Relaxed structures from a DFT study of the Zr adatom on Al/Zr-terminated CrB-type ZrAl(001)

They can include metastable forms and reference structures, such as a clean host or a free molecule. Learned potentials proposed many of the starting structures, and made any amorphous part.

A slab (Al30Zr31), relaxed in r2SCAN with the first 24 atoms held:
61
Lattice="0 10.9038 0 -10.1082 0 0 0 0 24" pbc="T T F"
Al -8.424 0.775 6.5
Al -5.054 0.775 6.5
Al -1.685 0.775 6.5
Zr -8.424 3.716 6.5
Zr -5.054 3.716 6.5
Zr -1.685 3.716 6.5
Al -6.739 6.227 6.5
Al -3.369 6.227 6.5
Al 0 6.227 6.5
Zr -6.739 9.167 6.5
Zr -3.369 9.167 6.5
Zr 0 9.167 6.5
Zr -6.739 1.736 8.638
Zr -3.369 1.736 8.638
Zr 0 1.736 8.638
Al -6.739 4.677 8.638
Al -3.369 4.677 8.638
Al 0 4.677 8.638
Zr -8.424 7.188 8.638
Zr -5.054 7.188 8.638
Zr -1.685 7.188 8.638
Al -8.424 10.129 8.638
Al -5.054 10.129 8.638
Al -1.685 10.129 8.638
Al -1.685 0.735 10.742
Al -8.41 0.769 10.777
Al -5.068 0.769 10.777
Zr -8.404 3.681 10.759
Zr -5.073 3.68 10.759
Zr -1.685 3.676 10.768
Al -10.087 6.214 10.779
Al -6.739 6.222 10.779
Al -3.39 6.214 10.779
Zr -10.095 9.122 10.754
Zr -6.739 9.15 10.778
Zr -3.383 9.121 10.754
Al -1.685 10.061 12.845
Zr -3.315 1.728 12.871
Zr -0.054 1.728 12.871
Al -10.082 4.652 12.869
Al -6.739 4.739 12.944
Al -3.396 4.652 12.869
Al -8.488 10.156 12.896
Al -4.989 10.156 12.896
Zr -6.739 1.688 13.007
Zr -1.685 7.096 12.976
Zr -8.402 7.19 12.987
Zr -5.075 7.19 12.987
Zr -1.685 3.589 14.823
Zr -8.383 3.648 14.943
Zr -5.094 3.647 14.943
Zr -3.349 8.989 14.868
Zr -0.02 8.989 14.868
Zr -6.739 9.416 14.944
Al -1.685 0.531 15.075
Al -10.05 6.006 15.147
Al -3.428 6.006 15.147
Al -8.884 0.66 15.21
Al -4.594 0.659 15.21
Zr -6.739 6.296 15.428
Al -6.739 1.644 16.159

A slab (Al30Zr31), relaxed in r2SCAN with the first 24 atoms held:
61
Lattice="0 10.9038 0 -10.1082 0 0 0 0 24" pbc="T T F"
Al -8.424 0.775 6.5
Al -5.054 0.775 6.5
Al -1.685 0.775 6.5
Zr -8.424 3.716 6.5
Zr -5.054 3.716 6.5
Zr -1.685 3.716 6.5
Al -6.739 6.227 6.5
Al -3.369 6.227 6.5
Al 0 6.227 6.5
Zr -6.739 9.167 6.5
Zr -3.369 9.167 6.5
Zr 0 9.167 6.5
Zr -6.739 1.736 8.638
Zr -3.369 1.736 8.638
Zr 0 1.736 8.638
Al -6.739 4.677 8.638
Al -3.369 4.677 8.638
Al 0 4.677 8.638
Zr -8.424 7.188 8.638
Zr -5.054 7.188 8.638
Zr -1.685 7.188 8.638
Al -8.424 10.129 8.638
Al -5.054 10.129 8.638
Al -1.685 10.129 8.638
Al -3.375 6.198 10.73
Al -8.43 0.767 10.8
Al -5.084 0.761 10.769
Al -1.657 0.763 10.778
Zr -8.409 3.684 10.785
Zr -5.08 3.678 10.759
Zr -1.661 3.677 10.755
Al -10.049 6.214 10.776
Al -6.774 6.213 10.788
Zr -10.103 9.128 10.759
Zr -6.756 9.125 10.751
Zr -3.374 9.132 10.763
Al -3.341 4.668 12.825
Zr -1.702 7.2 12.822
Zr -3.387 1.716 12.898
Al -6.711 4.72 12.948
Al -0.022 4.682 12.892
Zr -5.01 7.184 12.871
Al -8.425 10.107 12.914
Al -5.092 10.118 12.868
Al -1.686 10.117 12.879
Zr -6.743 1.734 12.98
Zr -0.001 1.716 13.013
Zr -8.414 7.115 13.095
Zr -1.707 3.564 14.83
Zr -4.983 3.57 14.864
Zr -3.408 8.986 14.854
Zr -8.442 3.957 15.005
Zr -6.756 9.087 14.976
Zr -0.044 9.133 14.966
Al -4.944 0.551 15.131
Al -1.866 0.564 15.133
Al -3.258 6.024 15.078
Al -8.406 0.693 15.159
Al -0.491 6.15 15.193
Zr -6.208 6.175 15.434
Al -8.563 7.142 16.283

A slab (Al30Zr31), relaxed in r2SCAN with the first 24 atoms held:
61
Lattice="0 10.9038 0 -10.1082 0 0 0 0 24" pbc="T T F"
Al -8.424 0.775 6.5
Al -5.054 0.775 6.5
Al -1.685 0.775 6.5
Zr -8.424 3.716 6.5
Zr -5.054 3.716 6.5
Zr -1.685 3.716 6.5
Al -6.739 6.227 6.5
Al -3.369 6.227 6.5
Al 0 6.227 6.5
Zr -6.739 9.167 6.5
Zr -3.369 9.167 6.5
Zr 0 9.167 6.5
Zr -6.739 1.736 8.638
Zr -3.369 1.736 8.638
Zr 0 1.736 8.638
Al -6.739 4.677 8.638
Al -3.369 4.677 8.638
Al 0 4.677 8.638
Zr -8.424 7.188 8.638
Zr -5.054 7.188 8.638
Zr -1.685 7.188 8.638
Al -8.424 10.129 8.638
Al -5.054 10.129 8.638
Al -1.685 10.129 8.638
Al -5.054 0.737 10.716
Zr -8.432 3.678 10.748
Zr -1.676 3.678 10.748
Zr -6.761 9.12 10.74
Zr -3.348 9.12 10.74
Al -8.467 0.772 10.788
Al -1.641 0.772 10.788
Zr -5.054 3.686 10.776
Al -6.766 6.208 10.781
Al -3.342 6.208 10.781
Al 0 6.229 10.795
Zr 0 9.152 10.814
Zr -6.66 1.736 12.828
Zr -3.448 1.737 12.828
Al -5.054 10.085 12.804
Al -6.793 4.65 12.893
Al -3.316 4.65 12.894
Al 0 4.668 12.892
Zr -5.054 7.121 12.922
Al -8.32 10.147 12.896
Al -1.788 10.146 12.896
Zr -8.415 7.197 12.996
Zr -1.693 7.196 12.997
Zr 0 1.627 13.161
Zr -5.054 3.562 14.87
Zr -6.644 9.025 14.861
Zr -3.463 9.025 14.861
Zr 0 9.443 14.926
Al -5.054 0.555 15.037
Zr -8.479 3.655 14.968
Zr -1.63 3.656 14.969
Al -6.645 6.003 15.148
Al -3.466 6.003 15.149
Al -7.962 0.723 15.181
Al -2.146 0.723 15.181
Al -10.107 6.201 15.156
Zr 0 1.607 16.577

A slab (Al30Zr31), relaxed in r2SCAN with the first 24 atoms held:
61
Lattice="0 10.9038 0 -10.1082 0 0 0 0 24" pbc="T T F"
Al -8.424 0.775 6.5
Al -5.054 0.775 6.5
Al -1.685 0.775 6.5
Zr -8.424 3.716 6.5
Zr -5.054 3.716 6.5
Zr -1.685 3.716 6.5
Al -6.739 6.227 6.5
Al -3.369 6.227 6.5
Al 0 6.227 6.5
Zr -6.739 9.167 6.5
Zr -3.369 9.167 6.5
Zr 0 9.167 6.5
Zr -6.739 1.736 8.638
Zr -3.369 1.736 8.638
Zr 0 1.736 8.638
Al -6.739 4.677 8.638
Al -3.369 4.677 8.638
Al 0 4.677 8.638
Zr -8.424 7.188 8.638
Zr -5.054 7.188 8.638
Zr -1.685 7.188 8.638
Al -8.424 10.129 8.638
Al -5.054 10.129 8.638
Al -1.685 10.129 8.638
Zr -1.675 3.66 10.748
Zr -3.363 9.129 10.749
Al -1.674 0.745 10.771
Al -8.42 0.77 10.777
Al -5.059 0.775 10.776
Zr -8.431 3.68 10.776
Zr -5.068 3.69 10.767
Al -6.759 6.207 10.769
Al -3.36 6.217 10.772
Al -0.003 6.207 10.784
Zr -6.732 9.135 10.758
Zr 0 9.121 10.755
Zr -3.33 1.713 12.929
Al -0.042 4.649 12.897
Al -6.776 4.725 12.932
Al -3.335 4.673 12.855
Zr -5.084 7.185 12.919
Al -8.442 10.128 12.862
Al -5.002 10.138 12.869
Al -1.68 10.081 12.885
Zr -6.741 1.701 12.988
Zr -0.018 1.711 12.954
Zr -1.681 7.148 12.991
Zr -8.414 7.177 12.967
Zr -8.448 3.642 14.933
Zr -5.055 3.67 14.857
Zr -1.762 3.656 14.938
Zr -10.062 9.059 14.905
Zr -3.392 9.061 14.928
Zr -6.711 9.209 14.872
Al -8.518 0.61 15.132
Al -4.887 0.635 15.149
Al -1.672 0.586 15.111
Al -10.026 6.052 15.149
Al -3.452 6.132 15.087
Zr -6.732 6.229 15.44
Al -4.625 5.101 17.169

A slab (Al30Zr31), relaxed in r2SCAN with the first 24 atoms held:
61
Lattice="0 10.9038 0 -10.1082 0 0 0 0 24" pbc="T T F"
Al -8.424 0.775 6.5
Al -5.054 0.775 6.5
Al -1.685 0.775 6.5
Zr -8.424 3.716 6.5
Zr -5.054 3.716 6.5
Zr -1.685 3.716 6.5
Al -6.739 6.227 6.5
Al -3.369 6.227 6.5
Al 0 6.227 6.5
Zr -6.739 9.167 6.5
Zr -3.369 9.167 6.5
Zr 0 9.167 6.5
Zr -6.739 1.736 8.638
Zr -3.369 1.736 8.638
Zr 0 1.736 8.638
Al -6.739 4.677 8.638
Al -3.369 4.677 8.638
Al 0 4.677 8.638
Zr -8.424 7.188 8.638
Zr -5.054 7.188 8.638
Zr -1.685 7.188 8.638
Al -8.424 10.129 8.638
Al -5.054 10.129 8.638
Al -1.685 10.129 8.638
Al -10.103 6.198 10.73
Al -8.393 0.761 10.769
Al -5.048 0.767 10.8
Al -1.712 0.762 10.778
Zr -8.398 3.678 10.759
Zr -5.069 3.685 10.785
Zr -1.708 3.676 10.755
Al -6.703 6.213 10.788
Al -3.428 6.214 10.776
Zr -10.103 9.132 10.763
Zr -6.721 9.125 10.751
Zr -3.375 9.128 10.759
Al -0.028 4.668 12.824
Zr -1.668 7.2 12.822
Zr -10.091 1.716 12.897
Al -6.768 4.719 12.948
Al -3.347 4.682 12.892
Zr -8.468 7.184 12.871
Al -8.386 10.118 12.868
Al -5.052 10.107 12.914
Al -1.683 10.117 12.879
Zr -6.735 1.734 12.982
Zr -3.368 1.716 13.013
Zr -5.064 7.114 13.096
Zr -1.662 3.564 14.83
Zr -8.496 3.57 14.864
Zr -10.069 8.985 14.854
Zr -5.036 3.959 15.005
Zr -6.722 9.089 14.976
Zr -3.325 9.133 14.966
Al -8.536 0.551 15.131
Al -1.503 0.564 15.132
Al -0.112 6.024 15.078
Al -5.068 0.694 15.159
Al -2.878 6.151 15.194
Zr -7.268 6.176 15.432
Al -4.915 7.145 16.284

A slab (Al30Zr31), relaxed in r2SCAN with the first 24 atoms held:
61
Lattice="0 10.9038 0 -10.1082 0 0 0 0 24" pbc="T T F"
Al -8.424 0.775 6.5
Al -5.054 0.775 6.5
Al -1.685 0.775 6.5
Zr -8.424 3.716 6.5
Zr -5.054 3.716 6.5
Zr -1.685 3.716 6.5
Al -6.739 6.227 6.5
Al -3.369 6.227 6.5
Al 0 6.227 6.5
Zr -6.739 9.167 6.5
Zr -3.369 9.167 6.5
Zr 0 9.167 6.5
Zr -6.739 1.736 8.638
Zr -3.369 1.736 8.638
Zr 0 1.736 8.638
Al -6.739 4.677 8.638
Al -3.369 4.677 8.638
Al 0 4.677 8.638
Zr -8.424 7.188 8.638
Zr -5.054 7.188 8.638
Zr -1.685 7.188 8.638
Al -8.424 10.129 8.638
Al -5.054 10.129 8.638
Al -1.685 10.129 8.638
Al -6.739 6.201 10.736
Al -8.447 0.765 10.772
Al -5.031 0.765 10.772
Al -1.685 0.759 10.798
Zr -8.427 3.682 10.759
Zr -5.051 3.682 10.759
Zr -1.685 3.677 10.784
Al -3.348 6.215 10.78
Al -0.022 6.215 10.78
Zr -6.739 9.135 10.757
Zr -3.356 9.124 10.754
Zr -0.013 9.124 10.754
Zr -6.739 1.699 12.915
Al -10.073 4.675 12.888
Al -6.739 4.726 12.882
Al -3.404 4.675 12.888
Zr -8.377 7.18 12.88
Zr -5.1 7.18 12.879
Al -8.467 10.12 12.866
Al -5.01 10.12 12.866
Al -1.685 10.085 12.919
Zr -10.105 1.731 12.99
Zr -3.373 1.731 12.99
Zr -1.685 7.105 13.05
Zr -6.739 9.087 14.823
Zr -8.335 3.603 14.859
Zr -5.142 3.602 14.858
Zr -1.685 3.849 14.91
Zr -10.069 9.076 14.98
Zr -3.409 9.075 14.979
Al -8.373 0.577 15.134
Al -5.104 0.577 15.134
Al -1.686 0.651 15.144
Al -9.743 6.096 15.178
Al -3.734 6.096 15.178
Zr -6.739 6.17 15.431
Al -1.685 7.163 16.195
